Relaxed structures from a DFT study of Si(OEt)4 adsorbed on bare Cu(111)

They can include metastable forms and reference structures, such as a clean host or a free molecule. Learned potentials proposed many of the starting structures, and made any amorphous part.

A slab (C8Cu108H20O4Si), relaxed in r2SCAN+rVV10 with the first 54 atoms held:
141
Lattice="13.0813 0 0 -6.5407 11.3288 0 0 0 30" pbc="T T F"
Cu 2.907 0 5
Cu 7.267 0 5
Cu 11.628 0 5
Cu 0.727 1.259 5
Cu 5.087 1.259 5
Cu 9.448 1.259 5
Cu -1.454 2.518 5
Cu 2.907 2.518 5
Cu 7.267 2.518 5
Cu 0.727 3.776 5
Cu 5.087 3.776 5
Cu 9.448 3.776 5
Cu -1.454 5.035 5
Cu 2.907 5.035 5
Cu 7.267 5.035 5
Cu -3.634 6.294 5
Cu 0.727 6.294 5
Cu 5.087 6.294 5
Cu -1.454 7.553 5
Cu 2.907 7.553 5
Cu 7.267 7.553 5
Cu -3.634 8.811 5
Cu 0.727 8.811 5
Cu 5.087 8.811 5
Cu -5.814 10.07 5
Cu -1.454 10.07 5
Cu 2.907 10.07 5
Cu 1.454 0 7.056
Cu 5.814 0 7.056
Cu 10.174 0 7.056
Cu -0.727 1.259 7.056
Cu 3.634 1.259 7.056
Cu 7.994 1.259 7.056
Cu 1.454 2.518 7.056
Cu 5.814 2.518 7.056
Cu 10.174 2.518 7.056
Cu -0.727 3.776 7.056
Cu 3.634 3.776 7.056
Cu 7.994 3.776 7.056
Cu -2.907 5.035 7.056
Cu 1.454 5.035 7.056
Cu 5.814 5.035 7.056
Cu -0.727 6.294 7.056
Cu 3.634 6.294 7.056
Cu 7.994 6.294 7.056
Cu -2.907 7.553 7.056
Cu 1.454 7.553 7.056
Cu 5.814 7.553 7.056
Cu -5.087 8.811 7.056
Cu -0.727 8.811 7.056
Cu 3.634 8.811 7.056
Cu -2.907 10.07 7.056
Cu 1.454 10.07 7.056
Cu 5.814 10.07 7.056
Cu 2.175 1.244 9.092
Cu 6.534 1.244 9.099
Cu 10.894 1.249 9.1
Cu -0.007 2.514 9.131
Cu 4.359 2.505 9.092
Cu 8.713 2.499 9.091
Cu 2.163 3.763 9.114
Cu 6.537 3.761 9.097
Cu 10.901 3.77 9.129
Cu -0.012 5.013 9.145
Cu 4.361 5.021 9.089
Cu 8.711 5.022 9.089
Cu -2.181 6.273 9.114
Cu 2.174 6.282 9.089
Cu 6.535 6.282 9.098
Cu -0.009 7.543 9.092
Cu 4.353 7.538 9.099
Cu 8.71 7.547 9.089
Cu -2.192 8.803 9.093
Cu 2.171 8.796 9.097
Cu 6.53 8.799 9.098
Cu -4.37 10.06 9.097
Cu -0.009 10.056 9.099
Cu 4.348 10.051 9.092
Cu -2.187 11.316 9.099
Cu 2.171 11.31 9.095
Cu 6.531 11.314 9.088
Cu 0.726 1.212 11.116
Cu 5.082 1.235 11.14
Cu 9.423 1.23 11.128
Cu 2.918 2.48 11.115
Cu 7.25 2.494 11.141
Cu 5.08 3.756 11.134
Cu 9.404 3.75 11.112
Cu 2.922 5.032 11.105
Cu 7.247 5.016 11.138
Cu 0.733 6.307 11.116
Cu 5.082 6.278 11.14
Cu 9.406 6.289 11.103
Cu 2.903 7.541 11.142
Cu 7.249 7.538 11.141
Cu -1.464 7.559 11.119
Cu -3.648 8.795 11.136
Cu 0.718 8.802 11.144
Cu 5.074 8.79 11.141
Cu 2.895 10.049 11.137
Cu 7.256 10.044 11.14
Cu -1.465 10.056 11.142
Cu -3.641 11.302 11.141
Cu 0.714 11.307 11.141
Cu 5.076 11.291 11.113
Cu 11.6 2.476 11.158
Cu 0.739 3.748 11.215
Cu -1.48 5.033 11.213
H 9.626 5.784 13.427
O 0.801 3.847 13.518
H 2.604 4.81 13.462
O -1.549 5.036 13.49
H -0.387 0.722 13.614
H 10.26 0.183 13.807
H 2.979 2.359 13.833
O 11.609 2.455 13.879
H -1.873 7.639 13.961
Si -0.682 3.839 14.192
C 2.018 4.245 14.198
C -2.663 5.658 14.176
C 12.066 1.184 14.387
C 10.875 0.315 14.701
C 2.768 3.029 14.672
C -2.243 6.984 14.754
H 10.033 4.974 14.939
H 1.763 4.917 15.02
H 4.669 10.658 15.029
H 3.721 3.328 15.113
H -3.099 7.473 15.225
H -0.391 1.343 15.274
H 2.191 2.482 15.421
H 10.256 0.757 15.483
H -1.453 6.856 15.497
O -0.483 4.075 15.784
H 10.953 2.997 16.452
C -1.389 3.712 16.829
H -1.924 4.613 17.145
H -0.092 2.216 17.677
C -0.612 3.124 17.983
H 0.128 3.839 18.345
H -1.286 2.875 18.805

A slab (C8Cu108H20O4Si), relaxed in r2SCAN+rVV10 with the first 54 atoms held:
141
Lattice="13.0813 0 0 -6.5407 11.3288 0 0 0 30" pbc="T T F"
Cu 2.907 0 5
Cu 7.267 0 5
Cu 11.628 0 5
Cu 0.727 1.259 5
Cu 5.087 1.259 5
Cu 9.448 1.259 5
Cu -1.454 2.518 5
Cu 2.907 2.518 5
Cu 7.267 2.518 5
Cu 0.727 3.776 5
Cu 5.087 3.776 5
Cu 9.448 3.776 5
Cu -1.454 5.035 5
Cu 2.907 5.035 5
Cu 7.267 5.035 5
Cu -3.634 6.294 5
Cu 0.727 6.294 5
Cu 5.087 6.294 5
Cu -1.454 7.553 5
Cu 2.907 7.553 5
Cu 7.267 7.553 5
Cu -3.634 8.811 5
Cu 0.727 8.811 5
Cu 5.087 8.811 5
Cu -5.814 10.07 5
Cu -1.454 10.07 5
Cu 2.907 10.07 5
Cu 1.454 0 7.056
Cu 5.814 0 7.056
Cu 10.174 0 7.056
Cu -0.727 1.259 7.056
Cu 3.634 1.259 7.056
Cu 7.994 1.259 7.056
Cu 1.454 2.518 7.056
Cu 5.814 2.518 7.056
Cu 10.174 2.518 7.056
Cu -0.727 3.776 7.056
Cu 3.634 3.776 7.056
Cu 7.994 3.776 7.056
Cu -2.907 5.035 7.056
Cu 1.454 5.035 7.056
Cu 5.814 5.035 7.056
Cu -0.727 6.294 7.056
Cu 3.634 6.294 7.056
Cu 7.994 6.294 7.056
Cu -2.907 7.553 7.056
Cu 1.454 7.553 7.056
Cu 5.814 7.553 7.056
Cu -5.087 8.811 7.056
Cu -0.727 8.811 7.056
Cu 3.634 8.811 7.056
Cu -2.907 10.07 7.056
Cu 1.454 10.07 7.056
Cu 5.814 10.07 7.056
Cu 2.175 1.246 9.094
Cu 6.535 1.245 9.099
Cu 10.897 1.252 9.108
Cu -0.011 2.509 9.136
Cu 4.359 2.506 9.093
Cu 8.712 2.503 9.087
Cu 2.165 3.763 9.109
Cu 6.537 3.764 9.097
Cu 10.904 3.764 9.139
Cu -0.013 5.014 9.139
Cu 4.361 5.022 9.09
Cu 8.712 5.024 9.089
Cu -2.183 6.273 9.113
Cu 2.174 6.282 9.087
Cu 6.535 6.282 9.099
Cu -0.009 7.543 9.09
Cu 4.353 7.537 9.098
Cu 8.711 7.546 9.091
Cu -2.192 8.804 9.092
Cu 2.171 8.796 9.096
Cu 6.531 8.799 9.098
Cu -4.369 10.06 9.097
Cu -0.009 10.057 9.098
Cu 4.348 10.052 9.091
Cu -2.187 11.318 9.099
Cu 2.169 11.309 9.09
Cu 6.532 11.314 9.092
Cu 0.733 1.208 11.122
Cu 5.082 1.237 11.14
Cu 9.411 1.229 11.107
Cu 2.917 2.485 11.118
Cu 7.248 2.497 11.14
Cu 5.08 3.758 11.135
Cu 9.405 3.757 11.112
Cu 2.917 5.032 11.105
Cu 7.248 5.017 11.142
Cu 0.731 6.305 11.111
Cu 5.08 6.277 11.14
Cu 9.411 6.288 11.113
Cu 2.902 7.541 11.14
Cu 7.25 7.537 11.141
Cu -1.462 7.561 11.115
Cu -3.647 8.795 11.136
Cu 0.719 8.801 11.141
Cu 5.074 8.786 11.139
Cu 2.892 10.048 11.135
Cu 7.258 10.041 11.14
Cu -1.465 10.056 11.14
Cu -3.638 11.302 11.142
Cu 0.712 11.306 11.141
Cu 5.076 11.284 11.114
Cu 11.609 2.473 11.194
Cu 0.74 3.75 11.196
Cu -1.477 5.04 11.211
H 2.181 5.207 13.444
H 9.678 1.803 13.501
O 11.649 2.387 13.6
O 0.762 3.723 13.589
O -1.516 5.097 13.564
H -3.249 6.179 13.577
H 4.597 11.112 13.707
H 3.304 2.999 13.793
H -1.304 7.732 13.842
Si -0.769 3.774 14.149
C 10.502 1.766 14.227
C 1.823 4.497 14.201
C -2.433 5.958 14.277
C 10.832 0.344 14.596
C 2.93 3.576 14.644
C -1.73 7.218 14.708
H 3.761 4.16 15.045
H 1.416 5.077 15.035
H 3.409 11.182 15.013
H 10.202 2.353 15.102
H -2.848 5.413 15.128
H -2.439 7.896 15.189
H 11.642 0.299 15.326
H 2.586 2.877 15.409
H -0.926 6.993 15.413
O -0.845 3.885 15.767
H 0.285 2.163 16.085
C -0.332 2.875 16.646
H -1.183 2.323 17.057
H 1.333 4.05 17.346
C 0.467 3.524 17.75
H -0.15 4.241 18.294
H 0.822 2.768 18.453

A slab (C8Cu108H20O4Si), relaxed in r2SCAN+rVV10 with the first 54 atoms held:
141
Lattice="13.0813 0 0 -6.5407 11.3288 0 0 0 30" pbc="T T F"
Cu 2.907 0 5
Cu 7.267 0 5
Cu 11.628 0 5
Cu 0.727 1.259 5
Cu 5.087 1.259 5
Cu 9.448 1.259 5
Cu -1.454 2.518 5
Cu 2.907 2.518 5
Cu 7.267 2.518 5
Cu 0.727 3.776 5
Cu 5.087 3.776 5
Cu 9.448 3.776 5
Cu -1.454 5.035 5
Cu 2.907 5.035 5
Cu 7.267 5.035 5
Cu -3.634 6.294 5
Cu 0.727 6.294 5
Cu 5.087 6.294 5
Cu -1.454 7.553 5
Cu 2.907 7.553 5
Cu 7.267 7.553 5
Cu -3.634 8.811 5
Cu 0.727 8.811 5
Cu 5.087 8.811 5
Cu -5.814 10.07 5
Cu -1.454 10.07 5
Cu 2.907 10.07 5
Cu 1.454 0 7.056
Cu 5.814 0 7.056
Cu 10.174 0 7.056
Cu -0.727 1.259 7.056
Cu 3.634 1.259 7.056
Cu 7.994 1.259 7.056
Cu 1.454 2.518 7.056
Cu 5.814 2.518 7.056
Cu 10.174 2.518 7.056
Cu -0.727 3.776 7.056
Cu 3.634 3.776 7.056
Cu 7.994 3.776 7.056
Cu -2.907 5.035 7.056
Cu 1.454 5.035 7.056
Cu 5.814 5.035 7.056
Cu -0.727 6.294 7.056
Cu 3.634 6.294 7.056
Cu 7.994 6.294 7.056
Cu -2.907 7.553 7.056
Cu 1.454 7.553 7.056
Cu 5.814 7.553 7.056
Cu -5.087 8.811 7.056
Cu -0.727 8.811 7.056
Cu 3.634 8.811 7.056
Cu -2.907 10.07 7.056
Cu 1.454 10.07 7.056
Cu 5.814 10.07 7.056
Cu 2.17 1.247 9.097
Cu 6.531 1.244 9.097
Cu 10.889 1.242 9.093
Cu -0.01 2.501 9.091
Cu 4.353 2.506 9.098
Cu 8.711 2.496 9.088
Cu 2.172 3.762 9.09
Cu 6.535 3.76 9.097
Cu 10.902 3.772 9.116
Cu -0.014 5.032 9.148
Cu 4.362 5.022 9.089
Cu 8.713 5.02 9.09
Cu -2.18 6.274 9.128
Cu 2.163 6.28 9.114
Cu 6.538 6.282 9.096
Cu -0.004 7.53 9.13
Cu 4.359 7.539 9.092
Cu 8.713 7.543 9.092
Cu -2.187 8.796 9.099
Cu 2.176 8.8 9.091
Cu 6.534 8.8 9.098
Cu -4.37 10.061 9.096
Cu -0.009 10.059 9.09
Cu 4.353 10.056 9.099
Cu -2.192 11.321 9.092
Cu 2.171 11.313 9.097
Cu 6.531 11.316 9.099
Cu 0.716 1.23 11.141
Cu 5.076 1.242 11.139
Cu 9.434 1.235 11.139
Cu 2.902 2.49 11.139
Cu 7.252 2.492 11.14
Cu 11.617 2.475 11.121
Cu 0.727 3.725 11.115
Cu 9.411 3.738 11.104
Cu 5.084 3.752 11.141
Cu 2.924 4.998 11.101
Cu 7.248 5.012 11.134
Cu 5.082 6.274 11.133
Cu 9.407 6.28 11.113
Cu 7.249 7.536 11.139
Cu 2.919 7.551 11.115
Cu -3.657 8.799 11.129
Cu 0.728 8.818 11.118
Cu 5.081 8.795 11.139
Cu -1.466 10.069 11.114
Cu 2.9 10.057 11.142
Cu 7.254 10.052 11.14
Cu -3.648 11.311 11.135
Cu 0.717 11.316 11.14
Cu 5.075 11.305 11.142
Cu -1.486 5.006 11.224
Cu 0.74 6.282 11.218
Cu -1.475 7.558 11.155
H 2.63 5.127 13.423
O -1.576 5.055 13.523
O 0.84 6.111 13.514
H 10.117 3.569 13.575
H 8.891 5.751 13.639
H 0.017 9.172 13.611
H -2.317 10.066 13.724
H 3.04 7.57 13.825
O -1.318 7.633 13.961
C 10.441 4.38 14.236
C 2.06 5.69 14.173
Si -0.627 6.187 14.225
C -0.682 8.851 14.396
C 9.294 5.308 14.556
C -1.736 9.9 14.636
C 2.835 6.888 14.656
H -1.269 10.846 14.915
H 8.49 4.745 15.037
H 1.807 5.009 14.989
H -2.213 3.932 15.138
H 3.792 6.568 15.074
H -3.484 6.121 15.219
H -0.097 8.659 15.304
H 2.28 7.429 15.425
H -2.424 9.595 15.428
O -0.411 5.892 15.805
H -1.765 7.264 16.575
C -1.169 6.404 16.902
H -1.863 5.625 17.232
H 0.445 7.587 17.696
C -0.232 6.795 18.02
H 0.366 5.938 18.331
H -0.799 7.155 18.88

A slab (C8Cu108H20O4Si), relaxed in r2SCAN+rVV10 with the first 54 atoms held:
141
Lattice="13.0813 0 0 -6.5407 11.3288 0 0 0 30" pbc="T T F"
Cu 2.907 0 5
Cu 7.267 0 5
Cu 11.628 0 5
Cu 0.727 1.259 5
Cu 5.087 1.259 5
Cu 9.448 1.259 5
Cu -1.454 2.518 5
Cu 2.907 2.518 5
Cu 7.267 2.518 5
Cu 0.727 3.776 5
Cu 5.087 3.776 5
Cu 9.448 3.776 5
Cu -1.454 5.035 5
Cu 2.907 5.035 5
Cu 7.267 5.035 5
Cu -3.634 6.294 5
Cu 0.727 6.294 5
Cu 5.087 6.294 5
Cu -1.454 7.553 5
Cu 2.907 7.553 5
Cu 7.267 7.553 5
Cu -3.634 8.811 5
Cu 0.727 8.811 5
Cu 5.087 8.811 5
Cu -5.814 10.07 5
Cu -1.454 10.07 5
Cu 2.907 10.07 5
Cu 1.454 0 7.056
Cu 5.814 0 7.056
Cu 10.174 0 7.056
Cu -0.727 1.259 7.056
Cu 3.634 1.259 7.056
Cu 7.994 1.259 7.056
Cu 1.454 2.518 7.056
Cu 5.814 2.518 7.056
Cu 10.174 2.518 7.056
Cu -0.727 3.776 7.056
Cu 3.634 3.776 7.056
Cu 7.994 3.776 7.056
Cu -2.907 5.035 7.056
Cu 1.454 5.035 7.056
Cu 5.814 5.035 7.056
Cu -0.727 6.294 7.056
Cu 3.634 6.294 7.056
Cu 7.994 6.294 7.056
Cu -2.907 7.553 7.056
Cu 1.454 7.553 7.056
Cu 5.814 7.553 7.056
Cu -5.087 8.811 7.056
Cu -0.727 8.811 7.056
Cu 3.634 8.811 7.056
Cu -2.907 10.07 7.056
Cu 1.454 10.07 7.056
Cu 5.814 10.07 7.056
Cu 2.172 1.247 9.098
Cu 6.532 1.242 9.098
Cu 10.888 1.244 9.093
Cu -0.008 2.501 9.09
Cu 4.353 2.503 9.097
Cu 8.713 2.503 9.094
Cu 2.177 3.764 9.09
Cu 6.534 3.757 9.093
Cu 10.9 3.774 9.123
Cu -0.02 5.024 9.117
Cu 4.357 5.021 9.096
Cu 8.72 5.031 9.122
Cu -2.194 6.271 9.148
Cu 2.178 6.28 9.092
Cu 6.532 6.281 9.093
Cu -0.005 7.541 9.089
Cu 4.354 7.541 9.097
Cu 8.722 7.528 9.118
Cu -2.188 8.802 9.089
Cu 2.175 8.798 9.097
Cu 6.532 8.804 9.09
Cu -4.371 10.06 9.093
Cu -0.007 10.058 9.096
Cu 4.351 10.058 9.099
Cu -2.19 11.318 9.096
Cu 2.171 11.314 9.099
Cu 6.53 11.317 9.097
Cu 0.718 1.232 11.136
Cu 5.077 1.24 11.139
Cu 9.434 1.232 11.14
Cu 2.901 2.494 11.139
Cu 7.252 2.491 11.137
Cu 11.619 2.476 11.119
Cu 0.736 3.739 11.104
Cu 9.427 3.733 11.124
Cu 5.071 3.752 11.136
Cu 2.9 5.014 11.132
Cu 7.235 5.007 11.114
Cu 0.735 6.288 11.115
Cu 5.068 6.275 11.133
Cu 2.9 7.537 11.14
Cu 7.235 7.548 11.109
Cu -1.449 7.564 11.112
Cu -3.643 8.812 11.119
Cu 0.725 8.801 11.135
Cu 5.071 8.796 11.139
Cu -1.461 10.064 11.13
Cu 2.895 10.051 11.141
Cu 7.255 10.054 11.136
Cu -3.646 11.314 11.138
Cu 0.716 11.31 11.142
Cu 5.075 11.305 11.14
Cu -1.453 5.015 11.232
Cu 9.425 6.278 11.236
H 0.029 3.603 13.378
O -1.392 5.06 13.546
H 7.807 7.524 13.477
H 6.865 5.203 13.56
O 9.372 6.202 13.553
H -0.913 7.943 13.568
H 1.18 5.812 13.754
H -2.997 9.239 14.022
H -1.579 10.28 14.124
C -0.306 4.308 14.151
C 8.193 6.776 14.183
C 7.165 5.716 14.481
Si -2.453 5.826 14.539
C 0.827 5.201 14.592
C -1.182 8.226 14.599
C -2.086 9.434 14.595
H 1.665 4.586 14.929
H 6.271 6.18 14.906
H -0.713 3.717 14.977
H 8.499 7.31 15.09
H -0.249 8.431 15.129
H 7.555 4.975 15.178
O -1.813 7.124 15.268
H 0.529 5.863 15.406
H -2.362 9.713 15.614
O 10.13 4.849 15.725
C -2.591 4.934 17.108
H -1.569 5.313 17.205
H 10.468 3.912 17.493
H -3.502 6.843 17.493
H 8.503 5.454 17.75
C 9.525 5.818 17.864
H -3.309 5.825 18.927

A slab (C8Cu108H20O4Si), relaxed in r2SCAN+rVV10 with the first 54 atoms held:
141
Lattice="13.0813 0 0 -6.5407 11.3288 0 0 0 30" pbc="T T F"
Cu 2.907 0 5
Cu 7.267 0 5
Cu 11.628 0 5
Cu 0.727 1.259 5
Cu 5.087 1.259 5
Cu 9.448 1.259 5
Cu -1.454 2.518 5
Cu 2.907 2.518 5
Cu 7.267 2.518 5
Cu 0.727 3.776 5
Cu 5.087 3.776 5
Cu 9.448 3.776 5
Cu -1.454 5.035 5
Cu 2.907 5.035 5
Cu 7.267 5.035 5
Cu -3.634 6.294 5
Cu 0.727 6.294 5
Cu 5.087 6.294 5
Cu -1.454 7.553 5
Cu 2.907 7.553 5
Cu 7.267 7.553 5
Cu -3.634 8.811 5
Cu 0.727 8.811 5
Cu 5.087 8.811 5
Cu -5.814 10.07 5
Cu -1.454 10.07 5
Cu 2.907 10.07 5
Cu 1.454 0 7.056
Cu 5.814 0 7.056
Cu 10.174 0 7.056
Cu -0.727 1.259 7.056
Cu 3.634 1.259 7.056
Cu 7.994 1.259 7.056
Cu 1.454 2.518 7.056
Cu 5.814 2.518 7.056
Cu 10.174 2.518 7.056
Cu -0.727 3.776 7.056
Cu 3.634 3.776 7.056
Cu 7.994 3.776 7.056
Cu -2.907 5.035 7.056
Cu 1.454 5.035 7.056
Cu 5.814 5.035 7.056
Cu -0.727 6.294 7.056
Cu 3.634 6.294 7.056
Cu 7.994 6.294 7.056
Cu -2.907 7.553 7.056
Cu 1.454 7.553 7.056
Cu 5.814 7.553 7.056
Cu -5.087 8.811 7.056
Cu -0.727 8.811 7.056
Cu 3.634 8.811 7.056
Cu -2.907 10.07 7.056
Cu 1.454 10.07 7.056
Cu 5.814 10.07 7.056
Cu 2.176 1.245 9.093
Cu 6.533 1.248 9.095
Cu 10.901 1.237 9.123
Cu -0.008 2.508 9.095
Cu 4.353 2.505 9.097
Cu 8.714 2.507 9.095
Cu 2.172 3.762 9.098
Cu 6.532 3.766 9.097
Cu 10.892 3.765 9.096
Cu -0.009 5.023 9.098
Cu 4.349 5.018 9.095
Cu 8.713 5.024 9.099
Cu -2.188 6.28 9.1
Cu 2.17 6.277 9.096
Cu 6.533 6.279 9.096
Cu -0.007 7.537 9.098
Cu 4.351 7.539 9.095
Cu 8.717 7.539 9.097
Cu -2.186 8.796 9.097
Cu 2.176 8.801 9.103
Cu 6.533 8.795 9.095
Cu -4.365 10.057 9.094
Cu -0.008 10.053 9.094
Cu 4.357 10.068 9.134
Cu -2.183 11.315 9.095
Cu 2.174 11.314 9.102
Cu 6.522 11.316 9.121
Cu 5.073 1.24 11.136
Cu 9.427 1.249 11.124
Cu 0.732 1.255 11.112
Cu 2.902 2.502 11.138
Cu 7.251 2.503 11.13
Cu 11.617 2.514 11.13
Cu 0.718 3.764 11.137
Cu 5.076 3.754 11.14
Cu 9.436 3.761 11.137
Cu -1.464 5.019 11.14
Cu 2.896 5.014 11.14
Cu 7.257 5.013 11.14
Cu 0.715 6.273 11.142
Cu 5.077 6.258 11.121
Cu 9.438 6.273 11.141
Cu -1.464 7.531 11.139
Cu 2.888 7.525 11.127
Cu 7.264 7.523 11.129
Cu -3.639 8.787 11.137
Cu 0.71 8.787 11.136
Cu 5.083 8.778 11.125
Cu -1.468 10.047 11.134
Cu 7.271 10.038 11.118
Cu -3.638 11.309 11.129
Cu 0.702 11.308 11.115
Cu 2.884 10.047 11.158
Cu 5.079 11.311 11.252
H 0.453 1.222 13.331
H 5.233 8.362 13.307
H 8.55 1.083 13.415
O 11.875 0.109 13.747
H -5.386 10.152 13.687
H 0.256 10.642 13.733
H 3.636 7.927 13.944
H 5.225 6.023 14.104
C 0.075 0.623 14.174
C 4.683 8.089 14.231
O 2.846 10.702 14.218
C 8.491 0.486 14.341
C -5.491 10.854 14.522
H 6.383 0.816 14.571
C 0.546 11.309 14.551
H -4.506 11.284 14.721
C 5.292 6.844 14.823
Si 4.347 10.698 14.836
H -0.084 1.304 15.013
H 6.344 7.007 15.063
H 8.81 1.132 15.166
O 4.767 9.165 15.157
H -5.814 10.293 15.401
H 0.467 10.754 15.488
H 4.762 6.554 15.732
O 11.033 0.198 16.221
H 2.533 9.806 17.065
C 4.286 10.977 17.526
H 8.725 0.124 17.624
H 4.939 10.109 17.654
C 2.841 10.592 17.758
H 11.141 0.42 18.232
H 2.712 10.217 18.775

The free adsorbate (C8H20O4Si), relaxed in r2SCAN+rVV10:
33
C8H20O4Si
Si -0.087 -0.287 -0.741
C 3.113 0.93 -0.413
C 2.253 0.68 -1.635
O 1.37 -0.421 -1.437
H 3.685 0.035 -0.161
H 2.498 1.202 0.446
H 3.815 1.744 -0.604
H 2.875 0.429 -2.496
H 1.677 1.577 -1.892
C -0.571 3.147 -0.366
C -1.543 2.018 -0.627
O -0.921 0.961 -1.355
H -1.072 3.968 0.152
H 0.254 2.801 0.26
H -0.165 3.528 -1.304
H -1.943 1.636 0.317
H -2.381 2.364 -1.237
C -2.437 -3.443 -0.916
C -2.123 -1.992 -0.64
O -0.784 -1.722 -1.049
H -2.325 -3.658 -1.979
H -1.758 -4.093 -0.362
H -3.461 -3.674 -0.619
H -2.809 -1.337 -1.19
H -2.24 -1.77 0.429
C 0.688 -0.291 3.138
C 0.619 -0.918 1.765
O -0.012 -0.004 0.869
H -0.313 -0.053 3.498
H 1.159 -0.975 3.846
H 1.27 0.631 3.107
H 1.625 -1.158 1.399
H 0.048 -1.854 1.793

A slab (C8Cu108H20O4Si), relaxed in rev-vdW-DF2 with the first 54 atoms held:
141
Lattice="13.2553 0 0 -6.6277 11.4794 0 0 0 30.399" pbc="T T F"
Cu 2.946 0 5.066
Cu 7.364 0 5.066
Cu 11.783 0 5.066
Cu 0.737 1.276 5.066
Cu 5.155 1.276 5.066
Cu 9.574 1.276 5.066
Cu -1.473 2.551 5.066
Cu 2.946 2.551 5.066
Cu 7.364 2.551 5.066
Cu 0.737 3.826 5.066
Cu 5.155 3.826 5.066
Cu 9.574 3.826 5.066
Cu -1.473 5.102 5.066
Cu 2.946 5.102 5.066
Cu 7.364 5.102 5.066
Cu -3.682 6.378 5.066
Cu 0.737 6.378 5.066
Cu 5.155 6.378 5.066
Cu -1.473 7.654 5.066
Cu 2.946 7.654 5.066
Cu 7.364 7.654 5.066
Cu -3.682 8.928 5.066
Cu 0.737 8.928 5.066
Cu 5.155 8.928 5.066
Cu -5.891 10.204 5.066
Cu -1.473 10.204 5.066
Cu 2.946 10.204 5.066
Cu 1.473 0 7.15
Cu 5.891 0 7.15
Cu 10.309 0 7.15
Cu -0.737 1.276 7.15
Cu 3.682 1.276 7.15
Cu 8.1 1.276 7.15
Cu 1.473 2.551 7.15
Cu 5.891 2.551 7.15
Cu 10.309 2.551 7.15
Cu -0.737 3.826 7.15
Cu 3.682 3.826 7.15
Cu 8.1 3.826 7.15
Cu -2.946 5.102 7.15
Cu 1.473 5.102 7.15
Cu 5.891 5.102 7.15
Cu -0.737 6.378 7.15
Cu 3.682 6.378 7.15
Cu 8.1 6.378 7.15
Cu -2.946 7.654 7.15
Cu 1.473 7.654 7.15
Cu 5.891 7.654 7.15
Cu -5.155 8.928 7.15
Cu -0.737 8.928 7.15
Cu 3.682 8.928 7.15
Cu -2.946 10.204 7.15
Cu 1.473 10.204 7.15
Cu 5.891 10.204 7.15
Cu 2.201 1.258 9.214
Cu 6.618 1.258 9.219
Cu 11.039 1.264 9.225
Cu -0.013 2.536 9.246
Cu 4.412 2.534 9.214
Cu 8.825 2.533 9.208
Cu 2.193 3.808 9.223
Cu 6.62 3.809 9.217
Cu -0.017 5.078 9.249
Cu 4.415 5.085 9.21
Cu 8.825 5.086 9.21
Cu -2.216 6.353 9.23
Cu 2.2 6.362 9.206
Cu 6.619 6.362 9.219
Cu -0.011 7.639 9.209
Cu 4.408 7.634 9.217
Cu 8.824 7.641 9.211
Cu -2.223 8.916 9.212
Cu 2.197 8.909 9.216
Cu 6.616 8.911 9.218
Cu -4.429 10.189 9.217
Cu -0.012 10.187 9.218
Cu 4.404 10.182 9.211
Cu -2.219 11.464 9.218
Cu 2.196 11.457 9.21
Cu 6.617 11.46 9.213
Cu 11.045 3.81 9.253
Cu 0.735 1.226 11.276
Cu 5.143 1.248 11.29
Cu 9.538 1.242 11.259
Cu 2.945 2.517 11.274
Cu 7.342 2.524 11.291
Cu 11.765 2.505 11.333
Cu 0.739 3.795 11.322
Cu 5.141 3.801 11.286
Cu 9.533 3.8 11.265
Cu 2.946 5.088 11.255
Cu 7.342 5.077 11.291
Cu 0.733 6.374 11.262
Cu 5.142 6.352 11.29
Cu 9.536 6.362 11.263
Cu -1.487 7.649 11.265
Cu 2.935 7.632 11.289
Cu 7.344 7.629 11.291
Cu -3.699 8.904 11.286
Cu 0.723 8.909 11.291
Cu 5.137 8.897 11.289
Cu -1.489 10.182 11.289
Cu 2.928 10.176 11.285
Cu 7.35 10.17 11.29
Cu -3.692 11.448 11.292
Cu 5.14 11.432 11.264
Cu 0.718 11.451 11.291
Cu -1.497 5.094 11.355
H 9.875 1.754 13.716
H 1.98 5.438 13.656
O -1.578 5.136 13.825
H -3.303 6.246 13.802
O 11.829 2.412 13.869
O 0.748 3.797 13.938
H 4.778 11.256 13.965
H 3.373 3.388 14.093
H -1.332 7.786 14.086
Si -0.812 3.823 14.443
C 10.686 1.749 14.468
C 1.725 4.729 14.467
C -2.494 6.018 14.52
C 11.058 0.334 14.85
C 2.951 3.972 14.925
C -1.783 7.28 14.954
H 10.335 2.326 15.341
H 3.721 4.68 15.27
H 1.278 5.314 15.29
H 3.551 11.291 15.256
H -2.935 5.485 15.377
H -2.5 7.975 15.418
H 11.86 0.32 15.604
H 2.712 3.282 15.748
H -0.991 7.055 15.683
O -0.949 3.944 16.071
H 0.369 2.36 16.457
C -0.353 3.008 16.987
H -1.153 2.36 17.383
H 1.149 4.383 17.726
C 0.329 3.761 18.111
H -0.39 4.415 18.625
H 0.745 3.055 18.844
